Relaxed point defects in GeNaSr4Se4 (P-4)

Each is one defect in a periodic cell, named by the atoms that it adds and removes. Nearby atoms may have rearranged, and its site needn't be the most stable one. Unless it was free, the lattice is the bulk crystal's, which may come from another functional.

One Se vacancy (Ge8Na8Se31Sr32), relaxed in r2SCAN:
79
Lattice="0 0 12.4879 13.8914 0 0 13.8914 13.8914 12.4879" pbc="T T T"
Ge 1.213 0.422 0.867
Sr 9.085 0.734 1.431
Na 2.563 0.694 4.38
Se 9.019 0.689 4.557
Sr 6.228 2.067 4.591
Se 3.492 3.487 4.595
Se 7.661 4.839 4.689
Sr 10.434 3.403 4.774
Sr 14.636 4.818 4.802
Ge 13.574 1.213 5.312
Ge 1.283 0.382 7.156
Sr 9.068 0.733 7.682
Se 6.194 2.035 7.707
Sr 17.287 3.446 7.706
Sr 7.637 4.853 7.81
Se 18.736 6.223 7.797
Se 9.04 7.664 7.792
Se 10.419 3.47 7.894
Se 14.58 4.852 7.926
Sr 11.82 6.232 7.891
Sr 15.957 7.65 7.891
Na 13.109 2.337 8.174
Na 2.334 0.782 10.514
Se 9.015 0.689 10.799
Sr 6.232 2.07 10.838
Se 3.474 3.465 10.832
Se 24.29 10.412 10.83
Sr 21.536 11.819 10.842
Se 7.667 4.839 10.933
Sr 18.743 6.245 10.923
Sr 9.029 7.633 10.919
Se 20.109 9.043 10.937
Sr 10.45 3.384 11.02
Se 11.839 6.197 11.013
Se 15.934 7.689 11.015
Sr 17.334 10.487 11.025
Sr 14.622 4.804 11.05
Sr 13.15 9.081 11.051
Ge 13.439 1.231 11.548
Ge 14.269 12.653 11.562
Ge 26.529 13.486 13.382
Sr 18.677 13.169 13.898
Se 6.204 2.039 13.965
Sr 17.278 3.428 13.965
Se 18.734 6.22 14.041
Se 9.044 7.67 14.04
Sr 10.491 10.447 13.951
Se 21.564 11.853 13.975
Se 10.422 3.478 14.147
Sr 7.638 4.856 14.051
Sr 11.824 6.242 14.134
Sr 15.96 7.661 14.139
Sr 20.138 9.034 14.056
Se 14.586 4.865 14.174
Se 13.199 9.044 14.175
Se 17.37 10.427 14.154
Na 13.117 2.358 14.437
Na 14.683 11.565 14.456
Na 25.45 13.118 16.779
Se 24.297 10.431 17.076
Sr 21.545 11.824 17.088
Sr 18.747 6.265 17.165
Sr 9.032 7.643 17.162
Se 20.107 9.069 17.179
Se 11.844 6.202 17.256
Se 15.948 7.719 17.259
Sr 13.158 9.088 17.296
Sr 17.33 10.549 17.273
Ge 14.373 12.64 17.804
Ge 26.589 13.462 19.607
Sr 10.488 10.437 20.198
Se 21.572 11.845 20.204
Sr 18.682 13.154 20.19
Sr 20.136 9.035 20.299
Se 13.191 9.024 20.419
Se 17.36 10.41 20.395
Na 14.67 11.518 20.692
Na 25.398 13.096 23.013
Se 18.741 13.198 23.287
